Relaxed structures: Fm-3m NaCl(110) on Pnma CaTiO3(100)

2 cells of NaCl(110) on 1 of CaTiO3(100), with [001] along [001]; the film is strained by −2.9% and −3.4% in the plane and +2.7% along its normal. The learned potential PET-MAD placed the film on the substrate, for up to three pairs of terminations. DFT then relaxed up to 6 Å on each side of the interface, with the rest of the substrate held and the rest of the film rigid, and the same atoms of each slab alone.

The interface (14 Ca, 20 Cl, 20 Na, 42 O and 14 Ti atoms), relaxed in r2SCAN+rVV10:
110
Lattice="5.3625 0 0 0 7.62 0 0 0 51.84" pbc="T T F"
O 3.659 0.098 6.816
O 3.659 3.716 6.812
O 0.365 1.906 7.468
Ca 2.693 5.717 7.572
O 5.293 5.716 7.693
Ti 5.133 0.077 7.765
Ti 5.133 3.736 7.763
Ca 2.589 1.908 7.888
O 1.648 4.031 8.834
O 1.648 7.401 8.834
O 4.328 0.264 9.387
O 4.329 3.547 9.387
Ca 0.031 5.715 10.22
O 2.291 1.906 10.362
Ti 2.605 3.816 10.424
Ti 2.604 7.617 10.424
O 3.076 5.715 10.52
Ca 5.276 1.905 10.747
O 1.119 4.124 11.59
O 1.119 7.306 11.591
O 3.803 0.304 12.035
O 3.803 3.506 12.035
Ca 2.637 5.715 12.953
O 0.408 1.905 13.079
Ti 0 0 13.178
Ti 0 3.81 13.178
O 4.954 5.715 13.277
Ca 2.725 1.905 13.402
O 1.559 4.114 14.32
O 1.559 7.316 14.32
O 4.24 0.304 14.757
O 4.24 3.506 14.757
Ca 0.044 5.715 15.675
O 2.273 1.905 15.8
Ti 2.681 0 15.9
Ti 2.681 3.81 15.9
O 3.089 5.715 15.999
Ca 5.319 1.905 16.124
O 1.122 4.114 17.042
O 1.122 7.316 17.042
O 3.803 0.304 17.479
O 3.803 3.506 17.479
Ca 2.637 5.715 18.397
O 0.408 1.905 18.523
Ti 0 0 18.622
Ti 0 3.81 18.622
O 4.954 5.715 18.721
Ca 2.725 1.905 18.846
O 1.539 4.108 19.75
O 1.539 7.321 19.75
O 4.226 0.309 20.217
O 4.226 3.501 20.217
Ca 0.048 5.715 21.057
O 2.265 1.905 21.258
Ti 2.728 0.011 21.363
Ti 2.727 3.798 21.363
O 3.045 5.715 21.432
Ca 5.32 1.905 21.577
O 1.011 4.073 22.401
O 1.011 7.356 22.401
O 3.684 0.243 22.974
O 3.684 3.567 22.974
Ca 2.736 5.715 23.865
O 0.139 1.904 24.016
Ti 0.165 3.878 24.01
Ti 0.165 7.552 24.01
O 4.973 5.714 24.186
Ca 2.697 1.905 24.282
O 1.652 3.943 24.982
O 1.653 7.488 24.981
Cl 4.248 0.071 26.788
Cl 4.245 3.712 26.783
Na 1.551 3.844 27.148
Na 1.554 7.558 27.148
Na 4.256 5.701 28.798
Na 4.269 1.891 28.864
Cl 1.588 1.891 29
Cl 1.576 5.701 29.035
Cl 4.267 3.801 30.923
Cl 4.267 7.6 30.924
Na 1.586 3.788 31.007
Na 1.586 7.613 31.007
Cl 1.587 1.891 32.981
Na 4.268 1.891 32.981
Cl 1.587 5.701 32.981
Na 4.268 5.701 32.981
Na 1.587 3.796 34.997
Cl 4.268 3.796 34.997
Na 1.587 7.606 34.997
Cl 4.268 7.606 34.997
Cl 1.587 1.891 37.013
Na 4.268 1.891 37.013
Cl 1.587 5.701 37.013
Na 4.268 5.701 37.013
Na 1.587 3.796 39.029
Cl 4.268 3.796 39.029
Na 1.587 7.606 39.029
Cl 4.268 7.606 39.029
Na 4.267 1.892 41.01
Na 4.267 5.702 41.01
Cl 1.586 1.89 41.066
Cl 1.586 5.7 41.066
Cl 4.267 3.796 43.02
Cl 4.267 7.606 43.02
Na 1.586 3.798 43.133
Na 1.586 7.608 43.133
Na 4.265 1.888 44.902
Na 4.265 5.698 44.902
Cl 1.586 1.891 45.118
Cl 1.586 5.701 45.118

The strained slab of Fm-3m NaCl(110) alone (20 Cl and 20 Na atoms), relaxed in r2SCAN+rVV10:
40
Lattice="5.3625 0 0 0 7.62 0 0 0 32" pbc="T T F"
Cl 4.296 3.787 6.89
Cl 4.293 7.597 6.886
Na 1.613 3.79 7.102
Na 1.61 7.601 7.1
Na 4.296 1.882 8.873
Na 4.296 5.694 8.873
Cl 1.614 1.886 8.986
Cl 1.613 5.698 8.983
Cl 4.296 3.791 10.943
Cl 4.296 7.599 10.943
Na 1.615 3.792 10.993
Na 1.614 7.6 10.995
Cl 1.617 1.887 12.977
Na 4.298 1.887 12.977
Cl 1.617 5.697 12.977
Na 4.298 5.697 12.977
Na 1.617 3.792 14.993
Cl 4.298 3.792 14.993
Na 1.617 7.602 14.993
Cl 4.298 7.602 14.993
Cl 1.617 1.887 17.009
Na 4.298 1.887 17.009
Cl 1.617 5.697 17.009
Na 4.298 5.697 17.009
Na 1.617 3.792 19.025
Cl 4.298 3.792 19.025
Na 1.617 7.602 19.025
Cl 4.298 7.602 19.025
Na 4.298 1.888 21.006
Na 4.298 5.698 21.006
Cl 1.617 1.886 21.061
Cl 1.617 5.696 21.061
Cl 4.298 3.792 23.016
Cl 4.298 7.602 23.016
Na 1.616 3.794 23.129
Na 1.616 7.604 23.129
Na 4.295 1.884 24.898
Na 4.295 5.694 24.898
Cl 1.616 1.887 25.113
Cl 1.616 5.697 25.113
